Relaxed point defects in Bi3Te2S (P-3m1)

Each is one defect in a periodic cell, named by the atoms that it adds and removes. Nearby atoms may have rearranged, and its site needn't be the most stable one. Unless it was free, the lattice is the bulk crystal's, which may come from another functional.

One interstitial Cl atom (Bi42ClS14Te28, charge -1), loosely relaxed in r2SCAN+rVV10:
85
Lattice="8.6349 7.478 0 10.7936 -3.739 0 -4.3175 0 -24.0447" pbc="T T T"
S 8.642 2.503 -22.663
S 2.195 -1.218 -22.639
S -0.016 2.486 -22.638
S 4.309 2.549 -22.636
S 6.452 -1.021 -22.498
S 12.783 2.443 -22.527
S 6.682 6.121 -22.498
Bi 0.07 -0.036 -21.376
Bi 4.305 0.117 -21.376
Bi 8.638 0.053 -21.375
Bi 2.078 3.724 -21.396
Bi 6.518 3.723 -21.375
Bi 10.738 3.746 -21.384
Bi 15.066 3.763 -21.401
Te 4.335 -2.487 -19.338
Te 8.624 -2.495 -19.328
Te 10.798 1.276 -19.264
Te 4.318 5.018 -19.342
Te 6.501 1.249 -19.245
Te 2.158 1.282 -19.229
Te 8.63 4.986 -19.245
Bi 6.482 -1.247 -17.281
Bi -0.027 2.502 -17.261
Bi 12.966 2.509 -17.273
Bi 6.46 6.24 -17.277
Bi 2.17 -1.244 -17.249
Bi 4.322 2.516 -17.244
Bi 8.635 2.504 -17.218
Te -0.007 -0.029 -15.485
Te 4.333 -0.017 -15.475
Te 8.616 -0.025 -15.464
Te 2.152 3.742 -15.479
Te 10.817 3.725 -15.468
Te 15.115 3.726 -15.471
Te 6.479 3.75 -15.463
Bi 8.656 -2.487 -12.877
Bi 2.171 1.248 -12.882
Bi 6.482 1.259 -12.88
Bi 10.793 1.256 -12.871
Bi 4.308 4.992 -12.871
Bi 8.629 4.996 -12.863
Bi 12.959 4.996 -12.873
Bi 2.157 -1.259 -11.173
Bi 6.485 -1.258 -11.183
Bi 10.811 -1.259 -11.176
Bi 4.321 2.481 -11.172
Bi 8.634 2.481 -11.165
Bi 12.947 2.487 -11.165
Bi 6.461 6.22 -11.167
Te 0.004 -0.003 -8.576
Te 4.301 0.014 -8.58
Te 8.643 -0.01 -8.584
Te 12.954 -0.007 -8.571
Te 6.498 3.76 -8.58
Te 10.786 3.753 -8.565
Te 15.118 3.773 -8.561
Bi 8.655 -2.504 -6.772
Bi 2.15 1.219 -6.772
Bi 6.482 1.229 -6.827
Bi 10.789 1.219 -6.799
Bi 15.129 1.235 -6.804
Bi 8.64 4.98 -6.763
Bi 12.94 4.989 -6.781
Te 6.503 -1.256 -4.797
Te 4.316 2.463 -4.804
Te 8.616 2.474 -4.783
Te 12.946 2.476 -4.816
Te 10.795 -1.283 -4.706
Te 6.487 6.228 -4.715
Te 10.775 6.222 -4.711
Bi 4.385 0.006 -2.679
Bi 8.623 0.005 -2.657
Bi 13.052 0.018 -2.666
Bi 10.803 3.636 -2.66
Bi 6.475 3.668 -2.674
Bi 15.039 3.76 -2.663
Bi -0.028 -0.032 -2.643
S 2.379 1.338 -1.557
S 8.466 -2.436 -1.522
S 8.616 4.767 -1.54
S 6.484 1.225 -1.384
S 10.81 1.194 -1.409
S 15.134 1.252 -1.406
S 12.923 4.957 -1.409
Cl 0.113 0.018 0

One interstitial Cl atom (Bi42ClS14Te28, charge +1), relaxed in r2SCAN+rVV10:
85
Lattice="8.6349 7.478 0 10.7936 -3.739 0 -4.3175 0 -24.0447" pbc="T T T"
S 2.082 -1.231 -22.898
S 6.395 -1.234 -22.897
S -0.078 2.485 -22.899
S 4.253 2.5 -22.894
S 8.561 2.519 -22.899
S 12.85 2.501 -22.896
S 6.39 6.235 -22.897
Bi -0.12 -0.006 -21.666
Bi 4.2 0.013 -21.672
Bi 8.526 -0.006 -21.677
Bi 2.039 3.737 -21.666
Bi 6.371 3.749 -21.664
Bi 10.672 3.744 -21.662
Bi 14.983 3.741 -21.67
Te 4.239 -2.482 -19.574
Te 8.512 -2.509 -19.62
Te 2.064 1.219 -19.596
Te 10.726 1.214 -19.616
Te 6.416 1.254 -19.6
Te 4.235 4.983 -19.582
Te 8.57 4.98 -19.556
Bi -0.152 2.431 -17.576
Bi 4.213 2.45 -17.582
Bi 12.821 2.495 -17.564
Bi 2.044 -1.266 -17.473
Bi 6.351 -1.248 -17.525
Bi 8.547 2.442 -17.53
Bi 6.375 6.202 -17.527
Te 2 3.664 -15.877
Te 6.393 3.646 -15.823
Te 14.99 3.727 -15.815
Te 8.552 -0.062 -15.732
Te -0.103 -0.035 -15.728
Te 4.225 -0.007 -15.72
Te 10.692 3.696 -15.717
Cl 5.718 5.785 -13.287
Bi 6.547 1.416 -12.854
Bi 3.462 4.539 -12.903
Bi 13.171 5.059 -12.927
Bi 8.902 -2.329 -12.654
Bi 10.81 1.402 -12.7
Bi 2.23 1.255 -12.64
Bi 8.868 5.155 -12.603
Bi 6.598 -1.112 -11.146
Bi 2.51 -1.274 -10.989
Bi 8.625 2.588 -10.998
Bi 12.991 2.716 -10.995
Bi 10.972 -1.066 -10.915
Bi 4.45 2.503 -10.936
Bi 6.849 6.486 -10.803
Te 0.008 0.03 -8.428
Te 8.683 0.056 -8.357
Te 4.378 0.061 -8.31
Te 13.018 0.085 -8.323
Te 6.499 3.785 -8.31
Te 10.805 3.786 -8.314
Te 15.106 3.832 -8.336
Bi 8.67 -2.458 -6.602
Bi 6.545 1.262 -6.557
Bi 10.831 1.278 -6.552
Bi 15.164 1.328 -6.557
Bi 8.661 5.02 -6.563
Bi 2.277 1.334 -6.53
Bi 12.968 5.026 -6.523
Te 4.297 2.506 -4.571
Te 6.504 -1.245 -4.523
Te 10.793 -1.231 -4.522
Te 8.652 2.526 -4.536
Te 12.955 2.52 -4.509
Te 6.483 6.275 -4.522
Te 10.789 6.265 -4.514
Bi 0.036 0.033 -2.434
Bi 4.352 0.005 -2.444
Bi 8.681 0.021 -2.431
Bi 12.969 0.012 -2.443
Bi 15.159 3.744 -2.425
Bi 6.549 3.777 -2.412
Bi 10.845 3.762 -2.433
S 8.651 -2.469 -1.216
S 15.117 1.226 -1.23
S 2.171 1.255 -1.222
S 6.481 1.265 -1.233
S 10.809 1.264 -1.214
S 8.615 4.986 -1.2
S 12.953 5.006 -1.219

One interstitial Ni atom (Bi42NiS14Te28, charge +2), loosely relaxed in r2SCAN+rVV10:
85
Lattice="8.6349 7.478 0 10.7936 -3.739 0 -4.3175 0 -24.0447" pbc="T T T"
S 2.167 -1.223 -22.808
S 6.507 -1.212 -22.799
S 0.006 2.519 -22.807
S 4.333 2.521 -22.806
S 8.65 2.511 -22.785
S 12.956 2.524 -22.81
S 6.486 6.241 -22.801
Bi -0.007 0.031 -21.583
Bi 4.298 0.017 -21.586
Bi 8.624 0.015 -21.576
Bi 2.162 3.763 -21.597
Bi 6.465 3.765 -21.57
Bi 10.793 3.755 -21.58
Bi 15.111 3.76 -21.576
Te 4.357 -2.473 -19.47
Te 8.647 -2.485 -19.465
Te 6.493 1.246 -19.453
Te 2.182 1.262 -19.489
Te 4.34 5.016 -19.473
Te 8.648 5.02 -19.453
Te 10.87 1.277 -19.447
Bi 8.647 2.493 -17.478
Bi 2.185 -1.225 -17.425
Bi 6.483 -1.246 -17.381
Bi -0.009 2.484 -17.445
Bi 4.322 2.521 -17.439
Bi 12.964 2.511 -17.38
Bi 6.496 6.23 -17.4
Te 8.672 0.014 -15.652
Te 2.155 3.723 -15.653
Te 6.512 3.71 -15.668
Te 10.792 3.738 -15.652
Te 0.03 -0.002 -15.641
Te 4.337 0.026 -15.642
Te 15.155 3.745 -15.507
Bi 4.266 4.814 -13.107
Bi 12.791 5.039 -13.089
Bi 8.761 -2.383 -12.994
Bi 6.464 1.208 -12.864
Bi 10.802 1.256 -12.871
Bi 8.588 5.007 -12.881
Bi 2.17 1.267 -12.763
Ni 15.135 3.739 -12.783
Bi 13.125 2.549 -11.261
Bi 6.505 -1.36 -11.232
Bi 8.657 2.49 -11.161
Bi 6.394 6.289 -11.235
Bi 2.157 -1.273 -11.092
Bi 4.414 2.495 -11.076
Bi 10.884 -1.168 -11.028
Te -0.043 -0.005 -8.418
Te 4.295 0.002 -8.428
Te 8.592 0.005 -8.413
Te 12.905 0.001 -8.436
Te 10.775 3.735 -8.406
Te 15.085 3.741 -8.378
Te 6.458 3.751 -8.405
Bi 8.628 -2.49 -6.62
Bi 2.138 1.233 -6.648
Bi 6.453 1.244 -6.634
Bi 10.774 1.232 -6.635
Bi 15.114 1.235 -6.613
Bi 8.633 4.972 -6.62
Bi 12.935 4.98 -6.627
Te 6.442 -1.259 -4.582
Te 10.768 -1.267 -4.587
Te 4.273 2.461 -4.579
Te 8.599 2.476 -4.591
Te 12.91 2.472 -4.579
Te 6.433 6.204 -4.59
Te 10.757 6.222 -4.578
Bi 0.02 -0.012 -2.464
Bi 4.329 -0.027 -2.467
Bi 8.635 -0.029 -2.477
Bi 12.957 -0.015 -2.476
Bi 6.479 3.721 -2.476
Bi 10.791 3.711 -2.472
Bi 15.108 3.723 -2.474
S 8.613 -2.508 -1.25
S 10.776 1.228 -1.255
S 15.088 1.227 -1.251
S 8.608 4.964 -1.252
S 2.138 1.217 -1.244
S 6.464 1.219 -1.25
S 12.935 4.951 -1.246

One interstitial Ni atom (Bi42NiS14Te28, charge +4, atomic moments summing to 1.8 μB), loosely relaxed in r2SCAN+rVV10:
85
Lattice="8.6349 7.478 0 10.7936 -3.739 0 -4.3175 0 -24.0447" pbc="T T T"
S 2.174 -1.213 -22.803
S 6.491 -1.219 -22.801
S 0.006 2.549 -22.812
S 4.331 2.525 -22.804
S 8.643 2.536 -22.809
S 12.958 2.533 -22.817
S 6.471 6.262 -22.802
Bi -0.008 0.035 -21.595
Bi 4.334 0.035 -21.591
Bi 8.626 0.041 -21.591
Bi 15.102 3.749 -21.599
Bi 2.145 3.786 -21.604
Bi 6.453 3.772 -21.564
Bi 10.754 3.787 -21.606
Te 8.659 -2.462 -19.475
Te 2.192 1.29 -19.482
Te 10.817 1.294 -19.464
Te 4.345 -2.448 -19.389
Te 6.487 1.292 -19.427
Te 4.356 5.039 -19.428
Te 8.665 5.026 -19.437
Bi 0.007 2.522 -17.562
Bi 2.195 -1.175 -17.43
Bi 6.494 -1.246 -17.419
Bi 4.336 2.495 -17.411
Bi 12.908 2.53 -17.398
Bi 8.665 2.562 -17.41
Bi 6.446 6.276 -17.409
Te 4.374 0.015 -15.63
Te 8.744 -0.007 -15.592
Te 0.015 0.114 -15.584
Te 2.094 3.717 -15.586
Te 6.492 3.765 -15.635
Te 10.797 3.813 -15.629
Te 15.099 3.751 -15.626
Ni 10.783 -1.235 -14.095
Bi 8.557 -2.51 -12.901
Bi 2.238 1.219 -12.906
Bi 6.415 1.261 -12.866
Bi 10.795 1.328 -12.87
Bi 8.647 4.932 -12.857
Bi 4.36 5.023 -12.869
Bi 12.966 4.991 -12.821
Bi 2.145 -1.269 -11.161
Bi 10.81 -1.259 -11.218
Bi 6.555 6.232 -11.16
Bi 6.475 -1.203 -11.138
Bi 8.585 2.436 -11.134
Bi 13.005 2.467 -11.136
Bi 4.327 2.564 -11.131
Te -0.014 -0.025 -8.417
Te 4.307 -0.039 -8.429
Te 8.622 -0.039 -8.414
Te 12.921 -0.036 -8.413
Te 6.454 3.702 -8.442
Te 10.764 3.708 -8.428
Te 15.082 3.691 -8.439
Bi 12.952 4.94 -6.653
Bi 8.628 -2.538 -6.631
Bi 2.158 1.205 -6.624
Bi 6.473 1.206 -6.63
Bi 10.789 1.211 -6.63
Bi 15.104 1.209 -6.635
Bi 8.635 4.948 -6.631
Te 6.447 -1.287 -4.61
Te 10.76 -1.305 -4.612
Te 4.294 2.445 -4.598
Te 12.928 2.444 -4.606
Te 8.601 2.457 -4.596
Te 6.442 6.183 -4.592
Te 10.762 6.18 -4.6
Bi 0.016 -0.04 -2.48
Bi 4.333 -0.042 -2.477
Bi 8.645 -0.045 -2.479
Bi 12.971 -0.033 -2.478
Bi 6.492 3.695 -2.475
Bi 10.802 3.694 -2.469
Bi 15.124 3.702 -2.48
S 8.623 -2.53 -1.252
S 2.151 1.201 -1.255
S 15.092 1.209 -1.25
S 6.468 1.197 -1.244
S 10.783 1.196 -1.249
S 8.625 4.938 -1.249
S 12.939 4.944 -1.25

One interstitial Ni atom (Bi42NiS14Te28), loosely relaxed in r2SCAN+rVV10:
85
Lattice="8.6349 7.478 0 10.7936 -3.739 0 -4.3175 0 -24.0447" pbc="T T T"
Ni -2.979 0.772 -23.51
S 6.636 -1.223 -22.921
S 6.579 6.35 -22.929
S 2.114 -1.217 -22.776
S 0.013 2.532 -22.818
S 4.281 2.477 -22.776
S 8.611 2.495 -22.779
S 12.888 2.494 -22.775
Bi -0.069 0.039 -21.576
Bi 8.627 -0.021 -21.582
Bi 4.173 0.028 -21.549
Bi 6.43 3.649 -21.54
Bi 10.729 3.736 -21.527
Bi 15.019 3.726 -21.526
Bi 2.102 3.775 -21.545
Te 2.211 1.241 -19.478
Te 6.481 1.266 -19.515
Te 8.602 5.006 -19.468
Te 4.262 -2.453 -19.407
Te 8.618 -2.483 -19.445
Te 10.818 1.263 -19.441
Te 4.333 4.953 -19.424
Bi 6.443 -1.272 -17.358
Bi 2.157 -1.243 -17.389
Bi -0.05 2.489 -17.352
Bi 4.316 2.505 -17.413
Bi 8.611 2.529 -17.421
Bi 12.93 2.483 -17.411
Bi 6.463 6.242 -17.391
Te -0.031 -0.006 -15.595
Te 4.302 -0.024 -15.603
Te 8.615 0.006 -15.628
Te 2.162 3.711 -15.633
Te 6.479 3.723 -15.617
Te 10.772 3.721 -15.632
Te 15.1 3.713 -15.606
Bi 8.634 -2.47 -12.866
Bi 2.165 1.256 -12.858
Bi 6.478 1.25 -12.851
Bi 10.805 1.256 -12.867
Bi 4.328 5.001 -12.872
Bi 8.643 5.001 -12.87
Bi 12.96 5.001 -12.87
Bi 2.162 -1.258 -11.154
Bi 10.789 -1.254 -11.156
Bi 4.317 2.493 -11.159
Bi 8.641 2.488 -11.165
Bi 12.959 2.486 -11.164
Bi 6.479 6.233 -11.165
Bi 6.472 -1.263 -11.146
Te 0.016 0.006 -8.416
Te 4.316 0.036 -8.417
Te 8.628 0.005 -8.406
Te 12.942 0.011 -8.405
Te 10.799 3.741 -8.409
Te 15.116 3.745 -8.414
Te 6.48 3.752 -8.415
Bi 8.65 -2.515 -6.652
Bi 15.103 1.226 -6.653
Bi 12.946 4.989 -6.66
Bi 2.155 1.228 -6.626
Bi 6.472 1.242 -6.637
Bi 10.784 1.22 -6.634
Bi 8.647 4.974 -6.638
Te 6.505 -1.267 -4.607
Te 10.785 -1.275 -4.577
Te 4.314 2.482 -4.578
Te 8.627 2.488 -4.569
Te 12.942 2.506 -4.606
Te 6.496 6.201 -4.574
Te 10.782 6.23 -4.586
Bi 4.404 -0.073 -2.529
Bi 8.656 -0.028 -2.493
Bi 12.964 0.068 -2.528
Bi 6.478 3.692 -2.486
Bi 10.792 3.724 -2.493
Bi 15.122 3.71 -2.5
Bi -0.046 -0.059 -2.44
S 2.226 1.252 -1.384
S 6.495 1.201 -1.262
S 15.097 1.246 -1.263
S 10.789 1.264 -1.269
S 12.985 4.938 -1.273
S 8.603 -2.516 -1.244
S 8.616 4.929 -1.241

One interstitial Ni atom (Bi42NiS14Te28, charge +1, atomic moments summing to 0.9 μB), loosely relaxed in r2SCAN+rVV10:
85
Lattice="8.6349 7.478 0 10.7936 -3.739 0 -4.3175 0 -24.0447" pbc="T T T"
S 2.168 -1.219 -22.803
S 6.505 -1.214 -22.802
S 0.008 2.522 -22.805
S 4.333 2.522 -22.806
S 8.648 2.511 -22.788
S 12.952 2.527 -22.807
S 6.486 6.239 -22.802
Bi -0.005 0.031 -21.583
Bi 4.31 0.021 -21.583
Bi 8.627 0.02 -21.576
Bi 2.167 3.763 -21.59
Bi 6.469 3.765 -21.569
Bi 10.798 3.76 -21.577
Bi 15.112 3.761 -21.577
Te 4.35 -2.475 -19.485
Te 8.642 -2.486 -19.472
Te 6.485 1.241 -19.464
Te 2.177 1.261 -19.497
Te 10.856 1.278 -19.459
Te 4.335 5.016 -19.48
Te 8.638 5.02 -19.463
Bi 8.646 2.498 -17.475
Bi 2.183 -1.232 -17.435
Bi 6.485 -1.246 -17.386
Bi -0.005 2.489 -17.448
Bi 4.323 2.518 -17.441
Bi 12.966 2.511 -17.383
Bi 6.491 6.235 -17.4
Te 0.028 -0.011 -15.655
Te 4.328 0.017 -15.652
Te 8.66 0.01 -15.66
Te 2.15 3.717 -15.66
Te 6.505 3.711 -15.669
Te 10.782 3.73 -15.661
Te 15.143 3.737 -15.505
Bi 4.289 4.815 -13.083
Bi 12.806 5.054 -13.063
Bi 8.779 -2.382 -13.005
Bi 6.476 1.225 -12.864
Bi 10.817 1.256 -12.87
Bi 8.619 5.016 -12.885
Ni 15.136 3.733 -12.787
Bi 2.17 1.265 -12.748
Bi 13.087 2.54 -11.27
Bi 6.385 6.277 -11.257
Bi 6.487 -1.359 -11.249
Bi 8.644 2.493 -11.169
Bi 2.128 -1.279 -11.075
Bi 4.386 2.477 -11.069
Bi 10.836 -1.184 -11.033
Te -0.03 0.003 -8.411
Te 4.309 0.009 -8.422
Te 8.601 0.012 -8.404
Te 12.926 0.011 -8.417
Te 10.786 3.739 -8.403
Te 15.095 3.747 -8.379
Te 6.467 3.759 -8.397
Bi 8.625 -2.494 -6.618
Bi 2.142 1.232 -6.642
Bi 6.455 1.244 -6.629
Bi 10.777 1.231 -6.631
Bi 15.11 1.236 -6.613
Bi 8.63 4.971 -6.619
Bi 12.938 4.978 -6.627
Te 6.454 -1.256 -4.578
Te 10.779 -1.266 -4.576
Te 4.28 2.466 -4.572
Te 8.607 2.478 -4.58
Te 12.918 2.471 -4.572
Te 6.449 6.209 -4.58
Te 10.769 6.224 -4.569
Bi 0.01 -0.018 -2.471
Bi 4.321 -0.025 -2.472
Bi 8.63 -0.028 -2.476
Bi 12.954 -0.017 -2.474
Bi 6.476 3.719 -2.476
Bi 10.79 3.71 -2.472
Bi 15.104 3.72 -2.476
S 8.613 -2.511 -1.253
S 6.466 1.22 -1.251
S 10.777 1.226 -1.253
S 15.093 1.229 -1.25
S 8.61 4.962 -1.252
S 2.141 1.216 -1.247
S 12.937 4.952 -1.247

One interstitial Ni atom (Bi42NiS14Te28, charge +3, atomic moments summing to 0.9 μB), loosely relaxed in r2SCAN+rVV10:
85
Lattice="8.6349 7.478 0 10.7936 -3.739 0 -4.3175 0 -24.0447" pbc="T T T"
S 2.166 -1.2 -22.834
S 6.483 -1.209 -22.833
S -0.004 2.529 -22.83
S 4.317 2.545 -22.833
S 8.637 2.544 -22.836
S 12.956 2.529 -22.831
S 6.479 6.277 -22.834
Bi 4.298 0.048 -21.605
Bi 8.615 0.028 -21.605
Bi -0.017 0.052 -21.609
Bi 2.147 3.791 -21.603
Bi 6.463 3.79 -21.617
Bi 10.76 3.787 -21.617
Bi 15.092 3.78 -21.608
Te 4.341 -2.443 -19.485
Te 8.655 -2.45 -19.495
Te 2.179 1.289 -19.487
Te 6.496 1.294 -19.49
Te 10.798 1.294 -19.488
Te 4.328 5.021 -19.491
Te 8.651 5.018 -19.492
Bi 2.143 -1.203 -17.461
Bi 6.459 -1.204 -17.468
Bi -0.002 2.539 -17.455
Bi 12.948 2.515 -17.47
Bi 4.325 2.521 -17.444
Bi 8.633 2.531 -17.435
Bi 6.479 6.265 -17.442
Te 0.002 0.04 -15.67
Te 4.32 0.017 -15.67
Te 2.18 3.766 -15.669
Te 10.796 3.779 -15.657
Te 15.115 3.768 -15.689
Te 8.664 0.028 -15.644
Te 6.485 3.769 -15.643
Bi 6.41 1.242 -12.955
Bi 10.731 1.163 -13.029
Bi 8.709 5.003 -12.988
Bi 2.136 1.259 -12.888
Bi 8.455 -2.539 -12.808
Bi 13.079 4.919 -12.828
Bi 4.309 5.087 -12.828
Bi 8.653 2.487 -11.306
Ni 15.107 3.769 -11.267
Bi 2.232 -1.259 -11.198
Bi 10.758 -1.259 -11.192
Bi 4.331 2.53 -11.194
Bi 12.829 2.402 -11.057
Bi 6.647 6.18 -11.036
Bi 6.494 -1.064 -10.904
Te 15.092 3.703 -8.52
Te 0.009 -0.032 -8.413
Te 4.293 -0.003 -8.379
Te 8.654 -0.005 -8.398
Te 12.929 -0.035 -8.389
Te 6.471 3.689 -8.405
Te 10.789 3.717 -8.4
Bi 8.642 -2.531 -6.659
Bi 15.123 1.21 -6.656
Bi 2.157 1.221 -6.572
Bi 6.488 1.193 -6.601
Bi 10.819 1.232 -6.59
Bi 8.622 4.943 -6.627
Bi 12.95 4.964 -6.628
Te 6.476 -1.297 -4.58
Te 10.74 -1.294 -4.599
Te 4.309 2.467 -4.598
Te 8.614 2.455 -4.565
Te 12.953 2.453 -4.581
Te 6.455 6.189 -4.587
Te 10.798 6.174 -4.598
Bi 0.008 -0.042 -2.466
Bi 4.335 -0.049 -2.477
Bi 12.974 -0.041 -2.46
Bi 6.508 3.704 -2.458
Bi 10.82 3.689 -2.463
Bi 15.132 3.692 -2.466
Bi 8.64 -0.038 -2.448
S 2.155 1.201 -1.255
S 8.642 -2.544 -1.235
S 6.47 1.207 -1.239
S 10.802 1.205 -1.237
S 15.094 1.198 -1.241
S 8.636 4.951 -1.239
S 12.955 4.954 -1.246
